Relaxed structures from a DFT study of the reaction BH3* → BH2* + H* on Mo(110) precovered with 6.2 Br per nm²

They can include metastable forms and reference structures, such as a clean host or a free molecule. Learned potentials proposed many of the starting structures, and made any amorphous part.

A slab (Br7Mo64), relaxed in rev-vdW-DF2 with the first 32 atoms held:
71
Lattice="10.9074 0 0 -3.6358 10.2836 0 0 0 22.5" pbc="T T F"
Mo 0 0 6
Mo 2.727 0 6
Mo 5.454 0 6
Mo 8.181 0 6
Mo -0.909 2.571 6
Mo 1.818 2.571 6
Mo 4.545 2.571 6
Mo 7.272 2.571 6
Mo -1.818 5.142 6
Mo 0.909 5.142 6
Mo 3.636 5.142 6
Mo 6.363 5.142 6
Mo -2.727 7.713 6
Mo 0 7.713 6
Mo 2.727 7.713 6
Mo 5.454 7.713 6
Mo 0.909 1.285 8.226
Mo 3.636 1.285 8.226
Mo 6.363 1.285 8.226
Mo 9.089 1.285 8.226
Mo 0 3.856 8.226
Mo 2.727 3.856 8.226
Mo 5.454 3.856 8.226
Mo 8.181 3.856 8.226
Mo -0.909 6.427 8.226
Mo 1.818 6.427 8.226
Mo 4.545 6.427 8.226
Mo 7.272 6.427 8.226
Mo -1.818 8.998 8.226
Mo 0.909 8.998 8.226
Mo 3.636 8.998 8.226
Mo 6.363 8.998 8.226
Mo 3.622 5.152 10.41
Mo 5.457 7.702 10.45
Mo 10.892 0.011 10.45
Mo -0.907 2.574 10.475
Mo 1.829 2.571 10.45
Mo 4.555 2.564 10.48
Mo 7.26 2.579 10.454
Mo -1.803 5.13 10.452
Mo 6.372 5.135 10.48
Mo 0.905 5.157 10.471
Mo -2.725 7.712 10.481
Mo -0.014 7.723 10.47
Mo 2.711 7.712 10.471
Mo -0.907 10.282 10.481
Mo 1.834 10.274 10.452
Mo 4.543 10.281 10.475
Mo 9.048 1.315 12.545
Mo 5.365 3.919 12.541
Mo 3.684 1.234 12.571
Mo 0.042 3.846 12.562
Mo 1.888 6.378 12.562
Mo 7.336 6.399 12.57
Mo -1.878 9.04 12.57
Mo 3.659 8.962 12.562
Mo 0.917 1.293 12.739
Mo 6.356 1.28 12.737
Mo 2.687 3.852 12.659
Mo 8.183 3.864 12.737
Mo -0.914 6.431 12.743
Mo 4.536 6.466 12.659
Mo 0.904 9.002 12.743
Mo 6.358 8.988 12.739
Br 10.168 0.523 14.769
Br 2.596 2.199 14.773
Br 6.488 3.125 14.753
Br -1.043 4.588 14.802
Br 6.063 7.103 14.773
Br -0.767 8.255 14.783
Br 2.599 9.736 14.802
